Relaxed structures from a DFT study of Cl on O's site in a stack of amorphous HfO2 between W(110) electrodes with 6.2 more O per nm²

They can include metastable forms and reference structures, such as a clean host or a free molecule. Learned potentials proposed many of the starting structures, and made any amorphous part.

A periodic cell (ClHf52O117W80), relaxed in r2SCAN:
250
Lattice="10.3903 0 0 -0.9665 10.9352 0 -1.0394 0.0606 28.8357" pbc="T T T"
W 2.57 4.036 0.012
W -0.077 4.776 0.276
W 1.616 0.286 2.126
W 4.04 2.334 2.115
W 6.222 7.118 2.134
W 3.582 7.826 2.133
W 0.903 8.498 2.094
W 8.635 9.158 2.12
W 5.986 9.846 2.114
W 3.307 10.552 2.091
W 9.363 0.962 2.176
W 6.682 1.646 2.181
W 1.4 2.993 2.185
W 9.105 3.685 2.236
W 6.475 4.371 2.18
W 3.813 5.071 2.177
W 1.161 5.793 2.213
W 8.854 6.479 2.191
W 5.468 0.634 4.369
W 2.818 1.309 4.386
W 0.157 1.999 4.402
W 7.884 2.681 4.43
W 5.237 3.378 4.404
W 2.594 4.064 4.384
W -0.089 4.742 4.419
W 7.646 5.421 4.417
W 5.013 6.113 4.406
W 2.356 6.803 4.409
W -0.321 7.484 4.405
W 7.424 8.153 4.403
W 4.753 8.842 4.375
W 2.105 9.517 4.385
W -0.557 10.199 4.38
W 7.161 10.867 4.388
W 1.627 0.257 6.633
W 9.324 0.949 6.59
W 6.685 1.65 6.622
W 4.019 2.318 6.598
W 1.37 3.06 6.597
W 1.11 5.789 6.601
W 3.586 7.807 6.629
W 0.903 8.529 6.604
W 5.983 9.833 6.634
W 3.314 10.519 6.638
W 9.075 3.754 6.674
W 6.449 4.359 6.685
W 3.825 5.054 6.656
W 8.867 6.431 6.709
W 6.229 7.104 6.652
W 8.625 9.155 6.67
W 0.116 2.057 8.528
W 2.298 6.798 8.63
W 5.487 0.618 8.756
W 2.981 1.336 8.823
W 2.503 4.111 8.774
W -0.548 10.059 8.808
W 7.194 10.933 8.842
W 7.928 2.67 8.917
W 5.261 3.212 8.882
W 5.038 5.999 8.885
W -0.204 7.381 8.862
W 4.852 8.649 8.878
W 2.133 9.555 8.943
W 7.681 5.431 8.963
W 7.393 8.083 8.956
W 0.057 4.658 9.344
O 3.422 2.919 10.104
O 3.321 5.715 10.097
O 5.457 10.32 10.142
O 8.019 9.671 10.259
O 7.959 3.988 10.45
Cl 0.994 1.07 10.463
O 3.504 8.526 10.479
O 8.225 1.325 10.594
O 5.454 4.454 10.589
O 7.81 6.831 10.556
O 0.047 6.551 10.79
O 1.842 10.156 11.007
O 0.223 3.838 11.136
Hf 1.669 7.791 11.445
Hf 6.585 2.825 11.603
Hf 3.808 10.294 11.743
Hf 6.942 10.616 11.925
Hf 3.967 4.981 11.97
O -0.078 8.78 11.953
O 6.089 0.913 12.124
Hf 8.978 7.282 12.183
O 2.4 6.25 12.545
O 5.371 9.229 12.525
Hf 0.564 10.634 12.508
O 9.851 0.183 12.611
Hf -0.221 2.582 12.56
O 8.131 2.587 12.925
O 2.529 8.907 13.031
O 7.803 8.876 12.953
O 1.559 1.712 13.088
O 5.279 3.558 13.057
O 2.808 3.922 13.241
O 5.039 6.142 13.262
O 3.731 0.366 13.448
O -0.081 6.524 13.549
O 7.697 6.469 13.685
Hf 6.089 7.863 13.826
O -0.217 4.067 13.947
Hf 1.522 5.271 14.181
O 7.673 0.156 14.305
Hf 3.143 2.183 14.282
O 0.297 9.871 14.376
Hf 8.645 10.2 14.637
O -0.479 1.464 14.654
Hf 5.37 4.767 14.826
Hf 2.336 9.685 14.84
Hf 8.025 2.224 14.949
O 7.261 4.136 14.993
Hf 9.021 5.58 14.971
O 4.48 8.75 15.105
O 7.078 8.877 15.359
O 1.847 3.315 15.537
O 3.402 5.51 15.526
O 2.304 0.859 15.744
O 4.541 3.019 15.655
O 0.536 5.688 15.932
O 5.779 6.637 15.876
O 2.129 7.985 15.945
O -1.16 7.663 15.966
Hf 5.583 10.304 15.993
O 6.677 1.423 16.239
Hf 0.529 1.899 16.395
O 3.519 10.627 16.376
O 9.183 3.011 16.465
O 8.764 10.879 16.557
Hf 3.868 7.282 16.707
O 8.207 5.591 16.915
Hf 7.42 7.524 16.994
Hf 2.808 4.236 17.233
Hf 0.527 7.409 17.199
O 0.629 9.562 17.39
Hf 5.458 2.44 17.529
Hf 2.935 0.132 17.641
O 6.286 9.31 17.583
O 4.892 4.49 17.723
O 0.847 3.441 17.842
O 2.498 6.192 17.805
O 3.46 2.135 18.029
Hf 9.216 4.251 18.108
O 7.291 3.294 18.231
O 1.059 1.001 18.324
O -0.083 5.869 18.51
O 8.754 8.209 18.51
O 4.049 8.41 18.491
Hf -1.102 10.219 18.486
O 5.839 0.635 18.634
O 6.537 6.81 18.793
O 8.492 0.142 19.127
O 1.238 7.849 19.151
O 2.57 4.267 19.335
Hf 6.123 4.878 19.393
Hf 5.842 9.836 19.52
O 2.323 10.695 19.553
Hf 7.726 1.957 19.771
Hf 1.461 2.604 19.755
O -0.786 2.724 19.755
O 5.612 2.812 19.819
O 8.119 5.14 19.835
Hf 1.383 5.826 19.914
Hf 2.752 8.6 20.075
Hf 8.195 7.151 20.208
Hf 4.682 1.11 20.417
O -0.603 9.894 20.386
O 6.765 8.608 20.866
O 4.234 9.878 20.858
O 6.875 0.629 20.993
O 3.102 2.231 20.966
O 2.882 6.685 20.993
O -0.314 6.796 21.004
O 0.85 4.134 21.146
O 5.751 5.224 21.272
O 0.848 1.453 21.587
O 7.755 2.964 21.649
O 1.823 9.202 21.842
Hf 0.126 10.265 22.108
Hf -0.593 3.017 22.166
O 7.777 6.864 22.389
O 4.881 1.111 22.479
O 4.17 8.096 22.805
Hf 2.452 2.296 22.943
Hf 6.994 4.877 22.861
Hf 6.169 8.139 22.919
Hf 3.505 10.034 22.88
Hf 6.915 1.364 22.963
O -1.236 4.783 23.04
Hf 3.379 6.167 22.969
Hf -0.505 6.719 22.985
O 2.688 0.241 23.221
O 8.948 1.306 23.181
O -0.896 8.867 23.16
O 5.74 10.144 23.335
O 3.064 4.203 23.43
O 1.465 6.714 23.468
O 5.457 6.154 23.59
O 6.289 3.197 23.699
O 0.626 2.652 23.832
O 0.822 0.097 24.883
O 3.66 10.154 24.905
O 3.037 2.07 24.971
O -0.817 7.007 25.035
O 6.287 8.18 24.986
O 6.806 1.171 25.107
Hf -0.716 1.412 25.092
O 7.287 5.287 25.121
O 1.116 8.966 25.147
O 3.383 6.359 25.174
O 7.86 10.449 25.217
Hf -0.962 9.142 25.257
O 8.724 3.148 25.446
Hf 1.851 10.961 25.357
O 0.989 4.956 25.517
Hf 2.849 4.038 25.609
Hf 5.816 10.131 25.624
O 4.86 4.335 25.727
Hf 1.475 7.012 25.677
Hf 6.551 3.143 25.75
Hf 5.51 6.329 25.79
Hf -1.141 5.07 26.131
O 0.109 6.629 27.24
O -0.003 1.014 27.286
O 4.802 7.637 27.317
O -0.598 9.109 27.332
O 2.86 0.164 27.355
O 5.302 2.305 27.425
O 2.512 2.985 27.412
O 7.342 4.113 27.374
O 2.165 8.247 27.411
O 7.053 9.646 27.434
O 4.633 10.408 27.388
O -0.24 3.779 27.596
W 4.501 0.621 28.723
W 1.763 1.31 28.692
W -1.212 7.473 28.697
W 6.514 8.005 28.692
W 3.775 8.805 28.682
W 1.119 9.507 28.7
W -1.6 10.318 28.679
W -0.881 2.064 28.817
W 6.889 2.604 28.829
W 4.17 3.419 28.799
W 6.675 5.421 28.814
W 4.156 6.053 28.777
W 1.497 6.727 28.778
W 6.139 10.858 28.823

A periodic cell (ClHf52O117W80), relaxed in r2SCAN:
250
Lattice="10.3903 0 0 -0.9665 10.9352 0 -1.0394 0.0606 28.8357" pbc="T T T"
W 0.147 2.031 -0.002
W 7.925 2.582 0.005
W 2.564 4.064 0.029
W 7.169 10.829 0.001
W -0.086 4.807 0.294
W 1.613 0.332 2.14
W 4.039 2.371 2.135
W 6.217 7.155 2.142
W 3.572 7.863 2.139
W 0.894 8.54 2.099
W 8.628 9.201 2.134
W 5.976 9.886 2.124
W 3.302 10.591 2.1
W 9.355 1.003 2.2
W 6.68 1.682 2.199
W 1.394 3.031 2.203
W 6.467 4.412 2.191
W 3.808 5.103 2.191
W 1.153 5.827 2.223
W 8.843 6.515 2.2
W 9.098 3.718 2.253
W 5.475 0.676 4.397
W 2.825 1.356 4.399
W 0.157 2.037 4.438
W 7.876 2.726 4.449
W 5.231 3.403 4.432
W 2.586 4.105 4.399
W -0.102 4.775 4.43
W 7.633 5.456 4.437
W 5.002 6.151 4.412
W 2.346 6.854 4.397
W -0.33 7.514 4.416
W 7.404 8.198 4.404
W 4.754 8.892 4.381
W 2.095 9.576 4.39
W -0.561 10.241 4.393
W 7.168 10.923 4.426
W 9.333 1.012 6.648
W 1.401 3.093 6.614
W 3.819 5.094 6.641
W 1.105 5.79 6.606
W 3.568 7.857 6.595
W 0.89 8.572 6.587
W 1.638 0.347 6.684
W 6.7 1.687 6.66
W 4.02 2.391 6.65
W 9.076 3.778 6.716
W 6.448 4.412 6.703
W 8.84 6.502 6.704
W 6.221 7.143 6.679
W 8.603 9.209 6.655
W 5.98 9.86 6.655
W 3.295 10.573 6.66
W 2.294 6.823 8.558
W 5.487 0.663 8.745
W 0.315 2.249 8.718
W -0.504 10.184 8.665
W 4.939 6.08 8.835
W -0.252 7.517 8.831
W 7.964 2.633 8.938
W 5.268 3.26 8.94
W 2.57 4.057 8.935
W -0.054 4.885 8.931
W 4.791 8.719 8.877
W 2.151 9.569 8.915
W 7.171 10.859 8.903
W 7.412 8.081 9.017
W 3.08 1.296 9.076
W 7.564 5.363 9.1
O 0.873 3.648 10.238
O 3.226 5.843 10.176
O 5.334 10.326 10.163
O 3.642 3.118 10.433
O 5.706 4.809 10.387
O 7.704 9.528 10.447
O 3.346 8.659 10.508
Cl 0.436 0.854 10.59
O 8.158 1.242 10.597
O 8.186 3.924 10.556
O 7.705 6.781 10.628
O -0.001 6.404 10.671
O 2.984 0.022 10.897
Hf 1.717 7.532 11.352
Hf 6.739 2.74 11.569
Hf 4.021 4.842 11.841
O -0.013 8.643 11.784
Hf 3.836 10.379 11.754
Hf 6.951 10.535 12.042
O 6.174 0.888 12.209
Hf 8.975 7.192 12.15
Hf 0.618 10.453 12.381
O 2.451 6.132 12.589
O 5.373 9.188 12.555
Hf -0.145 2.241 12.71
O 2.344 9.075 12.797
O 8.931 10.928 12.767
O 5.479 3.627 12.878
O 1.713 1.542 13.03
O 8.224 2.408 12.969
O 7.846 8.736 13.014
O 5.017 6.101 13.204
O 3.017 3.849 13.327
O -0.089 6.416 13.493
O 4.049 0.329 13.674
O -0.04 3.973 13.719
O 7.705 6.327 13.685
Hf 6.075 7.756 13.786
Hf 1.617 5.185 14.204
Hf 3.194 2.069 14.34
O 0.376 9.804 14.336
O 7.772 0.041 14.372
O -0.377 1.489 14.618
Hf 5.378 4.713 14.72
Hf 9.046 5.336 14.836
Hf 2.372 9.647 14.811
Hf 8.735 9.932 14.753
O 7.259 3.992 14.947
Hf 8.042 2.091 14.984
O 4.427 8.661 15.04
O 7.001 8.766 15.345
O 1.88 3.283 15.548
O 3.414 5.463 15.533
O 4.627 2.955 15.594
O 2.3 0.805 15.763
O 5.772 6.553 15.839
O 0.484 5.691 15.856
O 2.128 7.944 15.938
Hf 5.553 10.217 15.942
O -1.133 8.025 15.967
O 6.678 1.319 16.255
O 9.253 3.092 16.332
Hf 0.566 1.871 16.418
O 3.5 10.508 16.415
O 8.773 10.939 16.55
Hf 3.878 7.234 16.707
O 8.316 5.644 16.766
Hf 7.435 7.492 16.947
Hf 0.509 7.422 17.168
Hf 2.827 4.21 17.262
O 0.63 9.554 17.421
Hf 5.473 2.4 17.51
O 6.267 9.283 17.553
Hf 2.952 0.091 17.673
O 4.882 4.439 17.727
O 0.847 3.419 17.835
O 2.515 6.164 17.797
O 3.467 2.119 17.987
Hf 9.241 4.245 18.059
O 7.316 3.265 18.163
O 1.064 0.981 18.341
O -0.064 5.856 18.465
O 8.734 8.178 18.527
O 4.058 8.389 18.524
Hf -1.116 10.195 18.493
O 5.79 0.611 18.637
O 6.532 6.761 18.717
O 8.467 0.121 19.099
O 1.249 7.833 19.129
O 2.548 4.251 19.345
Hf 6.133 4.845 19.366
Hf 5.804 9.818 19.493
O 2.303 10.693 19.588
O -0.788 2.712 19.683
O 8.139 5.119 19.748
Hf 7.737 1.949 19.762
Hf 1.435 2.589 19.771
O 5.64 2.797 19.801
Hf 1.359 5.821 19.915
Hf 2.745 8.582 20.098
Hf 8.152 7.119 20.202
Hf 4.68 1.108 20.43
O -0.612 9.922 20.386
O 6.717 8.573 20.833
O 4.218 9.883 20.862
O 6.879 0.623 20.986
O 3.095 2.233 20.969
O 2.855 6.668 21.003
O -0.344 6.785 20.988
O 0.809 4.129 21.137
O 5.826 5.248 21.24
O 0.832 1.468 21.599
O 7.778 2.953 21.638
O 1.803 9.197 21.855
Hf 0.119 10.276 22.118
Hf -0.596 3.025 22.213
O 7.77 6.883 22.393
O 4.881 1.116 22.485
O 4.149 8.103 22.795
Hf 6.99 4.893 22.891
Hf 6.148 8.141 22.916
Hf 3.495 10.042 22.89
Hf 6.925 1.358 22.961
Hf 2.45 2.305 22.957
O -1.248 4.803 23.048
Hf 3.349 6.181 22.995
Hf -0.522 6.746 22.985
O 2.68 0.249 23.223
O 8.949 1.311 23.208
O -0.908 8.883 23.163
O 5.729 10.145 23.333
O 3.051 4.213 23.428
O 1.442 6.728 23.477
O 5.439 6.16 23.577
O 6.297 3.195 23.69
O 0.626 2.668 23.856
O 0.811 0.108 24.886
O 3.648 10.159 24.911
O 3.034 2.079 24.977
O -0.833 7.019 25.038
O 6.267 8.185 24.982
O 6.794 1.174 25.11
Hf -0.727 1.419 25.137
O 7.272 5.305 25.114
O 3.371 6.377 25.178
O 1.101 8.977 25.151
O 7.848 10.456 25.232
Hf -0.974 9.151 25.273
O 8.713 3.165 25.449
Hf 1.839 10.969 25.369
O 0.981 4.973 25.533
Hf 2.836 4.049 25.627
Hf 5.804 10.136 25.639
O 4.851 4.344 25.712
Hf 1.46 7.026 25.697
Hf 6.537 3.149 25.754
Hf 5.495 6.34 25.806
Hf -1.162 5.088 26.152
O -0.014 1.051 27.287
O 0.094 6.659 27.252
O 4.798 7.674 27.314
O -0.611 9.14 27.344
O 2.853 0.201 27.36
O 5.292 2.331 27.438
O 2.502 3.011 27.421
O 7.323 4.138 27.362
O 2.153 8.277 27.415
O 7.039 9.676 27.447
O 4.622 10.44 27.397
O -0.252 3.807 27.613
W 4.49 0.654 28.732
W 1.756 1.34 28.707
W -1.225 7.502 28.708
W 6.497 8.029 28.698
W 3.771 8.837 28.687
W 1.115 9.541 28.71
W -1.613 10.344 28.698
W 4.162 3.451 28.811
W 6.672 5.446 28.815
W 4.15 6.087 28.778
W 1.496 6.759 28.79
